Relaxed structures from a DFT study of SiH3 adsorbed on Si-terminated NiSi2(111) precovered with 3.3 (EtCp) per nm²

They can include metastable forms and reference structures, such as a clean host or a free molecule. Learned potentials proposed many of the starting structures, and made any amorphous part.

A slab (C35H45Ni48Si96), relaxed in rev-vdW-DF2 with the first 72 atoms held:
224
Lattice="13.3188 0 0 -6.6594 11.5344 0 0 0 32.5" pbc="T T F"
Si 2.22 0 6
Si 8.879 0 6
Si -1.11 1.922 6
Si 5.549 1.922 6
Si 2.22 3.845 6
Si 8.879 3.845 6
Si -1.11 5.767 6
Si 5.55 5.767 6
Si -4.44 7.69 6
Si 2.22 7.69 6
Si -1.11 9.612 6
Si 5.55 9.612 6
Ni 4.44 0 6.785
Ni 11.099 0 6.785
Ni 1.11 1.922 6.785
Ni 7.769 1.922 6.785
Ni -2.22 3.845 6.785
Ni 4.44 3.845 6.785
Ni 1.11 5.767 6.785
Ni 7.769 5.767 6.785
Ni -2.22 7.69 6.785
Ni 4.44 7.69 6.785
Ni -5.549 9.612 6.785
Ni 1.11 9.612 6.785
Si 0 0 7.57
Si 6.659 0 7.57
Si 3.33 1.922 7.57
Si 9.989 1.922 7.57
Si 0 3.845 7.57
Si 6.659 3.845 7.57
Si -3.33 5.767 7.57
Si 3.33 5.767 7.57
Si 0 7.69 7.57
Si 6.659 7.69 7.57
Si -3.33 9.612 7.57
Si 3.33 9.612 7.57
Si 4.44 0 9.139
Si 11.099 0 9.139
Si 1.11 1.922 9.139
Si 7.769 1.922 9.139
Si -2.22 3.845 9.139
Si 4.44 3.845 9.139
Si 1.11 5.767 9.139
Si 7.769 5.767 9.139
Si -2.22 7.69 9.139
Si 4.44 7.69 9.139
Si -5.549 9.612 9.139
Si 1.11 9.612 9.139
Ni 0 0 9.924
Ni 6.659 0 9.924
Ni 3.33 1.922 9.924
Ni 9.989 1.922 9.924
Ni 0 3.845 9.924
Ni 6.659 3.845 9.924
Ni -3.33 5.767 9.924
Ni 3.33 5.767 9.924
Ni 0 7.69 9.924
Ni 6.659 7.69 9.924
Ni -3.33 9.612 9.924
Ni 3.33 9.612 9.924
Si 2.22 0 10.709
Si 8.879 0 10.709
Si -1.11 1.922 10.709
Si 5.549 1.922 10.709
Si 2.22 3.845 10.709
Si 8.879 3.845 10.709
Si -1.11 5.767 10.709
Si 5.55 5.767 10.709
Si -4.44 7.69 10.709
Si 2.22 7.69 10.709
Si -1.11 9.612 10.709
Si 5.55 9.612 10.709
Si -0.01 0.017 12.278
Si 6.681 0.006 12.309
Si 3.355 1.945 12.283
Si 9.987 1.93 12.269
Si -0.002 3.883 12.298
Si 6.665 3.855 12.283
Si -3.324 5.77 12.28
Si 3.356 5.781 12.282
Si 0.001 7.703 12.292
Si 6.669 7.688 12.306
Si -3.313 9.606 12.3
Si 3.337 9.628 12.273
Ni 2.228 0.015 13.021
Ni 5.569 1.935 13.049
Ni 12.19 1.945 13.021
Ni 8.879 3.848 13.032
Ni 2.243 3.869 13.024
Ni 2.234 7.702 13.011
Ni 5.539 9.627 13.033
Ni 8.917 0.005 13.079
Ni -1.134 5.81 13.105
Ni 5.564 5.757 13.083
Ni -4.417 7.668 13.061
Ni -1.102 9.612 13.078
Si 1.099 1.947 13.741
Si 7.767 9.605 13.746
Si 4.453 0.016 13.82
Si 7.784 1.924 13.831
Si 11.085 3.849 13.841
Si 1.122 5.78 13.795
Si 4.445 7.69 13.811
Si 1.126 9.61 13.83
Si 11.138 0.014 13.914
Si 4.437 3.833 13.898
Si 7.781 5.754 13.877
Si -2.236 7.726 13.962
Si 2.212 0.027 15.387
Si -1.119 1.95 15.428
Si 8.881 3.833 15.421
Si 2.245 7.689 15.413
Si 5.593 1.922 15.487
Si 2.24 3.873 15.464
Si 5.559 5.727 15.527
Si -1.151 5.839 15.52
Si 8.884 7.669 15.517
Si -1.09 9.648 15.537
Si 5.543 9.592 15.468
Si 2.312 11.532 15.492
Ni 1.083 1.974 15.967
Ni 1.097 5.798 16.041
Ni 7.754 9.569 15.972
Ni 4.439 0.032 16.091
Ni 7.837 1.922 16.099
Ni -2.232 3.865 16.119
Ni 4.427 7.661 16.068
Ni 1.152 9.609 16.099
Ni 11.214 0.008 16.249
Ni 4.436 3.777 16.201
Ni 7.79 5.739 16.172
Ni -2.294 7.836 16.344
Si 6.722 0.029 16.888
Si 10.033 1.928 16.948
Si 0.014 3.867 16.877
Si 0.065 7.69 16.919
Si 6.656 7.696 16.933
Si 3.357 9.577 16.909
Si 3.196 1.833 17.028
Si 6.681 3.815 16.966
Si 3.319 5.745 16.953
Si 9.989 5.717 16.981
Si -3.496 9.847 17.032
Si -6.407 11.525 16.98
C -2.186 7.638 18.407
C 1.408 0.037 18.579
H 5.3 6.968 18.724
C -0.689 7.562 18.732
C 6.772 0.05 18.817
C 2.306 1.304 18.773
H 2.056 4.96 18.753
C -2.791 6.274 18.775
C 6.189 7.622 18.829
C -4.239 10.389 18.823
C 2.967 5.587 18.864
H -2.689 8.449 18.939
H 5.124 9.634 18.996
H -0.582 10.754 19.037
H 5.362 1.812 19.075
H 1.728 2.196 19.059
H 2.008 7.641 19.189
H -4.759 9.489 19.192
H -0.291 8.419 19.303
H 2.084 10.533 19.306
C 6.291 1.338 19.375
H 10.985 3.506 19.379
C -1.674 5.529 19.433
C -0.531 6.255 19.405
H 9.616 6.348 19.391
C 5.813 8.92 19.449
H 0.733 0.021 19.456
H 4.38 3.935 19.535
C 1.432 11.388 19.482
C 2.665 6.86 19.573
H 7.511 6 19.701
C 3.243 0.819 19.814
H 0.169 3.429 19.841
C 3.936 4.902 19.764
H 0.411 5.937 19.849
C 7.109 7.004 19.816
C -3.308 11.004 19.841
C -1.849 4.202 20.094
H -1.631 9.708 20.201
H 12.018 0.117 20.319
C 8.308 0.887 20.343
C 7.178 1.81 20.296
H 8.615 4.181 20.361
H 3.803 1.485 20.473
C -0.569 3.581 20.645
C 6.427 9.04 20.661
H 6.168 3.625 20.755
C 3.333 6.893 20.76
C -2.392 10.267 20.774
H 10.742 4.325 20.913
C 4.121 5.666 20.874
C 7.217 7.83 20.89
H 9.188 1.006 20.977
H -0.775 2.602 21.1
H -3.561 8.462 21.15
C 6.981 3.012 21.17
C 8.233 3.865 21.343
H 4.236 10.691 21.299
C 5.219 11.185 21.308
H -0.104 4.221 21.411
H 2.817 8.865 21.381
H -1.829 11.015 21.359
C 6.329 10.184 21.626
H 4.766 5.428 21.721
C -3.073 9.268 21.714
H -6.015 10.709 21.665
H 9.033 3.301 21.845
H 7.77 7.623 21.807
C 3.219 7.939 21.824
H 8.027 4.765 21.942
H 11.851 0.454 22.058
H 6.635 2.674 22.166
H 4.22 8.179 22.22
H -3.839 9.761 22.332
H -2.332 8.809 22.385
H 1.29 7.285 22.605
H 6.184 9.78 22.645
C 2.308 7.486 22.974
H 2.683 6.56 23.437
H 2.244 8.257 23.757
